Relaxed crystal structures

TiW3Re4 (Im-3m), relaxed in r2SCAN:
{"group": "Im-3m", "cell": {"a": 6.248}, "sites": [["Ti", "2a", 0, 0, 0], ["W", "6b", 0, 0.5, 0.5], ["Re", "8c", 0.25, 0.25, 0.25]]}

TiTaRe2 (Fm-3m), relaxed in PBEsol:
{"group": "Fm-3m", "cell": {"a": 6.261}, "sites": [["Ti", "4a", 0, 0, 0], ["Ta", "4b", 0.5, 0.5, 0.5], ["Re", "8c", 0.25, 0.25, 0.25]]}

TiTa3Re4 (Im-3m), relaxed in r2SCAN:
{"group": "Im-3m", "cell": {"a": 6.337}, "sites": [["Ti", "2a", 0, 0, 0], ["Ta", "6b", 0, 0.5, 0.5], ["Re", "8c", 0.25, 0.25, 0.25]]}

TiTaWRe (F-43m), relaxed in r2SCAN:
{"group": "F-43m", "cell": {"a": 6.34}, "sites": [["Ti", "4a", 0, 0, 0], ["Ta", "4b", 0.5, 0.5, 0.5], ["W", "4c", 0.25, 0.25, 0.25], ["Re", "4d", 0.75, 0.75, 0.75]]}

Ti3TaRe4 (Im-3m), relaxed in r2SCAN:
{"group": "Im-3m", "cell": {"a": 6.251}, "sites": [["Ta", "2a", 0, 0, 0], ["Ti", "6b", 0, 0.5, 0.5], ["Re", "8c", 0.25, 0.25, 0.25]]}

TiRe2Al (Fm-3m), relaxed in PBEsol:
{"group": "Fm-3m", "cell": {"a": 6.125}, "sites": [["Ti", "4a", 0, 0, 0], ["Al", "4b", 0.5, 0.5, 0.5], ["Re", "8c", 0.25, 0.25, 0.25]]}

HfTiTa2Re4 (P4/mmm), relaxed in r2SCAN:
{"group": "P4/mmm", "cell": {"a": 4.506, "c": 6.377}, "sites": [["Ti", "1a", 0, 0, 0], ["Hf", "1d", 0.5, 0.5, 0.5], ["Ta", "1c", 0.5, 0.5, 0], ["Ta", "1b", 0, 0, 0.5], ["Re", "4i", 0, 0.5, 0.2448]]}

Ti2TaRe3 (P-3m1), relaxed in r2SCAN:
{"group": "P-3m1", "cell": {"a": 4.431, "c": 5.429}, "sites": [["Ta", "1a", 0, 0, 0], ["Ti", "2d", "1/3", "2/3", 0.3364], ["Re", "1b", 0, 0, 0.5], ["Re", "2d", "1/3", "2/3", 0.8324]]}

Ti2TaRe3 (Cmmm), relaxed in r2SCAN:
{"group": "Cmmm", "cell": {"a": 13.276, "b": 4.436, "c": 3.137}, "sites": [["Ta", "2a", 0, 0, 0], ["Ti", "4g", 0.332, 0, 0], ["Re", "2c", 0.5, 0, 0.5], ["Re", "4h", 0.1676, 0, 0.5]]}

Ti2TaRe3 (P4/mmm), relaxed in r2SCAN:
{"group": "P4/mmm", "cell": {"a": 3.138, "c": 9.379}, "sites": [["Ti", "2g", 0, 0, 0.3364], ["Ta", "1a", 0, 0, 0], ["Re", "1d", 0.5, 0.5, 0.5], ["Re", "2h", 0.5, 0.5, 0.1696]]}
